Relaxed structures: TaTe2Br2

In TaTe2Br2, one Te atom in 16 (4-fold site) was replaced by As, Sb or I. All runs used one cell of 40 atoms, in which the atoms and the lattice relaxed.

TaTe2Br2 (C2/m), relaxed in r2SCAN+D3(BJ):
{"group": "C2/m", "cell": {"a": 6.765, "b": 12.298, "c": 7.473, "beta": 114.37}, "sites": [["Br", "8j", 0.2134, 0.2167, 0.7783], ["Ta", "4g", 0, 0.127, 0], ["Te", "4i", 0.1192, 0.5, 0.8602], ["Te", "4i", 0.1355, 0, 0.3486]]}

TaTe2Br2 (C2/m), relaxed in rVV10:
{"group": "C2/m", "cell": {"a": 6.855, "b": 12.533, "c": 7.477, "beta": 115.76}, "sites": [["Br", "8j", 0.2108, 0.2176, 0.7726], ["Ta", "4g", 0, 0.128, 0], ["Te", "4i", 0.1146, 0.5, 0.8589], ["Te", "4i", 0.1353, 0, 0.3556]]}

TaTe2Br2 (C2/m), relaxed in r2SCAN+rVV10:
{"group": "C2/m", "cell": {"a": 6.765, "b": 12.304, "c": 7.468, "beta": 114.44}, "sites": [["Br", "8j", 0.2133, 0.2169, 0.778], ["Ta", "4g", 0, 0.1271, 0], ["Te", "4i", 0.1191, 0.5, 0.8606], ["Te", "4i", 0.1356, 0, 0.3492]]}

As substituting for Te (4-fold site) in TaTe2Br2 (C2/m), 1 in 16, relaxed in r2SCAN+D3(BJ):
40
Lattice="-6.2641 6.1751 6.9461 -6.2641 -6.1751 6.9461 7.1964 -6.1751 6.585" pbc="T T T"
Te 0.05 0 2.241
Te -2.706 0 4.502
Br 2.549 -3.508 5.226
Br -0.801 -2.691 5.348
Br -4.161 -3.463 5.366
Br -4.161 3.463 5.366
Te -5.009 0 5.917
Ta 0.463 -4.625 6.842
Ta -2.848 -1.541 6.875
Ta -2.848 1.541 6.875
As -4.378 -6.175 7.447
Te 2.659 -6.175 7.725
Te -0.701 0 7.848
Br 1.767 -2.675 8.273
Br -1.645 -3.498 8.377
Br -4.99 -2.675 8.39
Br -4.99 2.675 8.39
Te 0.342 -6.175 9.216
Te -3.026 0 9.257
Te -2.42 -6.175 11.194
Te -5.75 0 11.419
Br -0.348 -8.834 11.996
Br -0.348 -3.516 11.996
Br -3.715 -2.667 12.172
Br -7.066 -3.484 12.295
Te -1.208 0 12.706
Te -4.656 -6.175 12.766
Te -7.989 0 12.928
Ta 0.934 -10.632 13.482
Ta 0.934 -1.719 13.482
Ta -2.472 -7.712 13.608
Ta -2.472 -4.638 13.608
Ta -5.801 -1.55 13.788
Te -0.271 -6.175 14.436
Br -1.126 -9.654 15.069
Br -1.126 -2.697 15.069
Br -4.497 -3.5 15.219
Br -7.909 -2.677 15.324
Te -2.49 -6.175 16.008
Te -5.208 -6.175 18.085

As substituting for Te (4-fold site) in TaTe2Br2 (C2/m), 1 in 16, relaxed in rVV10:
40
Lattice="-6.3919 6.2644 6.95 -6.3919 -6.2644 6.95 7.2714 -6.2644 6.5238" pbc="T T T"
Te 0.043 0 2.303
Te -2.767 0 4.46
Br 2.553 -3.551 5.156
Br -4.251 -3.524 5.333
Br -0.845 -2.734 5.29
Br -4.251 3.524 5.333
Te -5.14 0 5.911
Ta 0.442 -4.667 6.809
Ta -2.948 -1.594 6.855
Ta -2.948 1.594 6.855
As -4.442 -6.264 7.491
Te 2.673 -6.264 7.674
Te -0.763 0 7.802
Br 1.752 -2.718 8.261
Br -1.7 -3.539 8.379
Br -5.097 -2.721 8.413
Br -5.097 2.721 8.413
Te 0.293 -6.264 9.207
Te -3.138 0 9.261
Te -2.493 -6.264 11.118
Te -5.885 0 11.362
Br -0.416 -8.962 11.936
Br -0.416 -3.567 11.936
Br -3.839 -2.713 12.106
Br -7.237 -3.53 12.24
Te -1.322 0 12.625
Te -4.775 -6.264 12.741
Te -8.178 0 12.925
Ta 0.877 -10.837 13.43
Ta 0.877 -1.691 13.43
Ta -2.55 -7.841 13.567
Ta -2.55 -4.688 13.567
Ta -5.95 -1.597 13.759
Te -0.321 -6.264 14.409
Br -1.216 -9.799 15.058
Br -1.216 -2.73 15.058
Br -4.64 -3.546 15.21
Br -8.092 -2.725 15.329
Te -2.624 -6.264 15.998
Te -5.378 -6.264 17.986

As substituting for Te (4-fold site) in TaTe2Br2 (C2/m), 1 in 16, relaxed in r2SCAN+rVV10:
40
Lattice="-6.2659 6.1766 6.9494 -6.2659 -6.1766 6.9494 7.1933 -6.1766 6.5834" pbc="T T T"
Te 0.046 0 2.241
Te -2.703 0 4.503
Br 2.549 -3.508 5.228
Br -0.802 -2.693 5.35
Br -4.161 -3.464 5.367
Br -4.161 3.464 5.367
Te -5.012 0 5.918
Ta 0.461 -4.624 6.846
Ta -2.85 -1.543 6.875
Ta -2.85 1.543 6.875
As -4.381 -6.177 7.449
Te 2.658 -6.177 7.725
Te -0.703 0 7.848
Br 1.763 -2.675 8.276
Br -1.65 -3.498 8.379
Br -4.996 -2.675 8.392
Br -4.995 2.675 8.392
Te 0.338 -6.177 9.22
Te -3.031 0 9.257
Te -2.426 -6.177 11.195
Te -5.752 0 11.426
Br -0.351 -8.838 11.996
Br -0.351 -3.516 11.996
Br -3.717 -2.669 12.177
Br -7.068 -3.483 12.299
Te -1.215 0 12.706
Te -4.663 -6.177 12.772
Te -7.993 0 12.938
Ta 0.928 -10.633 13.482
Ta 0.928 -1.72 13.482
Ta -2.476 -7.713 13.612
Ta -2.476 -4.64 13.612
Ta -5.805 -1.553 13.795
Te -0.272 -6.177 14.434
Br -1.132 -9.656 15.071
Br -1.132 -2.698 15.071
Br -4.503 -3.501 15.226
Br -7.916 -2.678 15.329
Te -2.493 -6.177 16.014
Te -5.213 -6.177 18.086

Sb substituting for Te (4-fold site) in TaTe2Br2 (C2/m), 1 in 16, relaxed in r2SCAN+D3(BJ):
40
Lattice="-6.3133 6.1879 6.9573 -6.3133 -6.1879 6.9573 7.2099 -6.1879 6.5554" pbc="T T T"
Te -0.108 0 2.288
Te -2.792 0 4.499
Br 2.543 -3.507 5.18
Br -0.834 -2.691 5.319
Br -4.208 -3.465 5.402
Br -4.208 3.465 5.402
Te -5.047 0 5.971
Ta 0.454 -4.637 6.789
Ta -2.871 -1.538 6.881
Ta -2.871 1.538 6.881
Sb -4.226 -6.188 7.665
Te 2.641 -6.188 7.672
Te -0.701 0 7.814
Br 1.748 -2.681 8.225
Br -1.653 -3.498 8.356
Br -5.049 -2.647 8.431
Br -5.049 2.647 8.431
Te 0.334 -6.188 9.166
Te -3.016 0 9.265
Te -2.449 -6.188 11.168
Te -5.766 0 11.367
Br -0.383 -8.853 11.993
Br -0.383 -3.523 11.993
Br -3.771 -2.681 12.138
Br -7.147 -3.497 12.276
Te -4.724 -6.188 12.712
Te -1.248 0 12.695
Te -8.026 0 12.861
Ta 0.875 -10.63 13.519
Ta 0.875 -1.745 13.519
Ta -2.542 -7.728 13.574
Ta -2.542 -4.648 13.574
Ta -5.859 -1.55 13.746
Te -0.353 -6.188 14.427
Br -1.199 -9.65 15.062
Br -1.199 -2.726 15.062
Br -4.565 -3.507 15.182
Br -7.966 -2.69 15.314
Te -2.576 -6.188 15.965
Te -5.266 -6.188 18.171

Sb substituting for Te (4-fold site) in TaTe2Br2 (C2/m), 1 in 16, relaxed in rVV10:
40
Lattice="-6.45 6.282 6.9627 -6.45 -6.282 6.9627 7.2659 -6.282 6.4697" pbc="T T T"
Te -0.129 0 2.347
Te -2.856 0 4.458
Br 2.535 -3.553 5.1
Br -0.889 -2.741 5.253
Br -4.304 -3.535 5.371
Br -4.304 3.535 5.371
Te -5.194 0 5.957
Ta 0.423 -4.684 6.747
Ta -2.987 -1.597 6.857
Ta -2.987 1.597 6.857
Te 2.645 -6.282 7.609
Sb -4.301 -6.282 7.721
Te -0.775 0 7.753
Br 1.716 -2.727 8.201
Br -1.725 -3.541 8.349
Br -5.166 -2.693 8.446
Br -5.166 2.693 8.446
Te 0.262 -6.282 9.149
Te -3.15 0 9.258
Te -2.529 -6.282 11.076
Te -5.915 0 11.303
Br -0.477 -8.992 11.913
Br -0.477 -3.571 11.913
Br -3.915 -2.729 12.062
Br -7.339 -3.541 12.216
Te -1.39 0 12.596
Te -4.871 -6.282 12.676
Te -8.234 0 12.848
Ta 0.79 -10.846 13.446
Ta 0.79 -1.718 13.446
Ta -2.646 -7.862 13.514
Ta -2.646 -4.702 13.514
Ta -6.027 -1.598 13.709
Te -0.426 -6.282 14.379
Br -1.315 -9.801 15.028
Br -1.315 -2.763 15.028
Br -4.734 -3.555 15.164
Br -8.175 -2.741 15.311
Te -2.74 -6.282 15.935
Te -5.47 -6.282 18.049

Sb substituting for Te (4-fold site) in TaTe2Br2 (C2/m), 1 in 16, relaxed in r2SCAN+rVV10:
40
Lattice="-6.3126 6.1836 6.972 -6.3126 -6.1836 6.972 7.2136 -6.1836 6.5734" pbc="T T T"
Te -0.106 0 2.297
Te -2.801 0 4.507
Br 2.548 -3.507 5.193
Br -0.833 -2.686 5.331
Br -4.208 -3.463 5.42
Br -4.208 3.463 5.42
Te -5.046 0 5.994
Ta 0.452 -4.641 6.798
Ta -2.866 -1.533 6.896
Ta -2.866 1.533 6.896
Sb -4.219 -6.184 7.686
Te 2.638 -6.184 7.687
Te -0.695 0 7.829
Br 1.749 -2.68 8.238
Br -1.651 -3.497 8.371
Br -5.048 -2.642 8.452
Br -5.048 2.642 8.452
Te 0.34 -6.184 9.181
Te -3.006 0 9.287
Te -2.443 -6.184 11.2
Te -5.767 0 11.385
Br -0.376 -8.846 12.028
Br -0.376 -3.521 12.028
Br -3.765 -2.676 12.165
Br -7.146 -3.497 12.303
Te -4.721 -6.184 12.735
Te -1.236 0 12.735
Te -8.031 0 12.882
Ta 0.884 -10.621 13.559
Ta -2.541 -7.724 13.605
Ta -2.541 -4.643 13.605
Ta 0.884 -1.746 13.559
Ta -5.86 -1.543 13.77
Te -0.352 -6.184 14.464
Br -1.196 -9.644 15.097
Br -1.196 -2.723 15.097
Br -4.563 -3.504 15.21
Br -7.963 -2.687 15.343
Te -2.576 -6.184 15.997
Te -5.263 -6.184 18.222

I substituting for Te (4-fold site) in TaTe2Br2 (C2/m), 1 in 16, relaxed in r2SCAN+D3(BJ):
40
Lattice="-6.3329 6.1437 7.0205 -6.3329 -6.1437 7.0205 7.2314 -6.1437 6.6137" pbc="T T T"
Te -0.26 0 2.526
Te -2.942 0 4.419
Br 2.568 -3.482 5.239
Br -0.853 -2.653 5.279
Br -4.267 -3.493 5.469
Br -4.267 3.493 5.469
Te -5.141 0 6.082
Ta 0.428 -4.57 6.754
Ta -2.945 -1.543 6.856
Ta -2.945 1.543 6.856
Ta -6.333 -4.62 7.153
Ta -6.333 4.62 7.153
Te 2.57 -6.144 7.697
Te -0.76 0 7.704
I -4 -6.144 7.891
Br -1.632 -3.474 8.327
Br 1.728 -2.653 8.252
Br -5.008 -2.684 8.544
Br -5.008 2.684 8.544
Te 0.317 -6.144 9.128
Te -2.952 0 9.247
Te -2.314 -6.144 11.395
Te -5.707 0 11.437
Br -0.389 -8.849 12.244
Br -0.389 -3.439 12.244
Br -7.186 -3.491 12.3
Br -3.765 -2.662 12.26
Te -4.615 -6.144 12.772
Te -8.063 0 12.82
Te -1.253 0 12.831
Ta -2.48 -7.721 13.754
Ta -2.48 -4.567 13.754
Ta -5.905 -1.574 13.774
Te -0.322 -6.144 14.691
Br -1.227 -9.608 15.263
Br -4.605 -3.491 15.272
Br -7.964 -2.67 15.348
Br -1.227 -2.68 15.263
Te -2.632 -6.144 16.096
Te -5.361 -6.144 18.376

I substituting for Te (4-fold site) in TaTe2Br2 (C2/m), 1 in 16, relaxed in rVV10:
40
Lattice="-6.4682 6.2446 7.0075 -6.4682 -6.2446 7.0075 7.2835 -6.2446 6.509" pbc="T T T"
Te -0.27 0 2.518
Te -2.957 0 4.386
Br 2.551 -3.534 5.152
Br -0.898 -2.709 5.24
Br -4.356 -3.546 5.406
Br -4.356 3.546 5.406
Te -5.262 0 6.031
Ta 0.404 -4.638 6.74
Ta -3.034 -1.59 6.833
Ta -3.034 1.59 6.833
Ta -6.484 -4.693 7.089
Ta -6.484 4.693 7.089
Te 2.609 -6.245 7.639
Te -0.812 0 7.706
I -4.126 -6.245 7.865
Br 1.707 -2.7 8.232
Br -1.713 -3.528 8.337
Br -5.144 -2.74 8.523
Br -5.144 2.74 8.523
Te 0.254 -6.245 9.142
Te -3.126 0 9.233
Te -2.44 -6.245 11.252
Te -5.865 0 11.371
Br -0.495 -8.999 12.074
Br -0.495 -3.49 12.074
Br -7.367 -3.536 12.247
Br -3.917 -2.711 12.16
Te -4.81 -6.245 12.724
Te -1.41 0 12.668
Te -8.255 0 12.795
Ta -2.613 -7.851 13.647
Ta -2.613 -4.638 13.647
Ta -6.064 -1.606 13.748
Te -0.406 -6.245 14.545
Br -1.339 -9.764 15.156
Br -4.761 -3.544 15.239
Br -1.339 -2.725 15.156
Br -8.181 -2.717 15.344
Te -2.769 -6.245 16.029
Te -5.532 -6.245 18.174

I substituting for Te (4-fold site) in TaTe2Br2 (C2/m), 1 in 16, relaxed in r2SCAN+rVV10:
40
Lattice="-6.3339 6.1429 7.0313 -6.3339 -6.1429 7.0313 7.223 -6.1429 6.6152" pbc="T T T"
Te -0.259 0 2.528
Te -2.949 0 4.426
Br 2.563 -3.48 5.243
Br -0.857 -2.651 5.284
Br -4.27 -3.491 5.48
Br -4.27 3.491 5.48
Te -5.148 0 6.092
Ta 0.421 -4.569 6.756
Ta -2.948 -1.539 6.865
Ta -2.948 1.539 6.865
Ta -6.331 -4.62 7.165
Ta -6.331 4.62 7.165
Te 2.564 -6.143 7.698
Te -0.759 0 7.712
I -3.995 -6.143 7.9
Br -1.635 -3.473 8.333
Br 1.722 -2.655 8.256
Br -5.01 -2.683 8.556
Br -5.01 2.683 8.556
Te 0.311 -6.143 9.131
Te -2.952 0 9.26
Te -2.32 -6.143 11.411
Te -5.712 0 11.45
Br -0.397 -8.848 12.259
Br -7.191 -3.492 12.315
Br -0.397 -3.438 12.259
Br -3.771 -2.662 12.274
Te -4.623 -6.143 12.789
Te -8.073 0 12.835
Te -1.261 0 12.847
Ta -2.487 -7.723 13.77
Ta -2.487 -4.562 13.77
Ta -5.913 -1.574 13.788
Te -0.33 -6.143 14.707
Br -1.237 -9.607 15.278
Br -4.612 -3.488 15.287
Br -1.237 -2.679 15.278
Br -7.969 -2.67 15.365
Te -2.644 -6.143 16.111
Te -5.37 -6.143 18.398
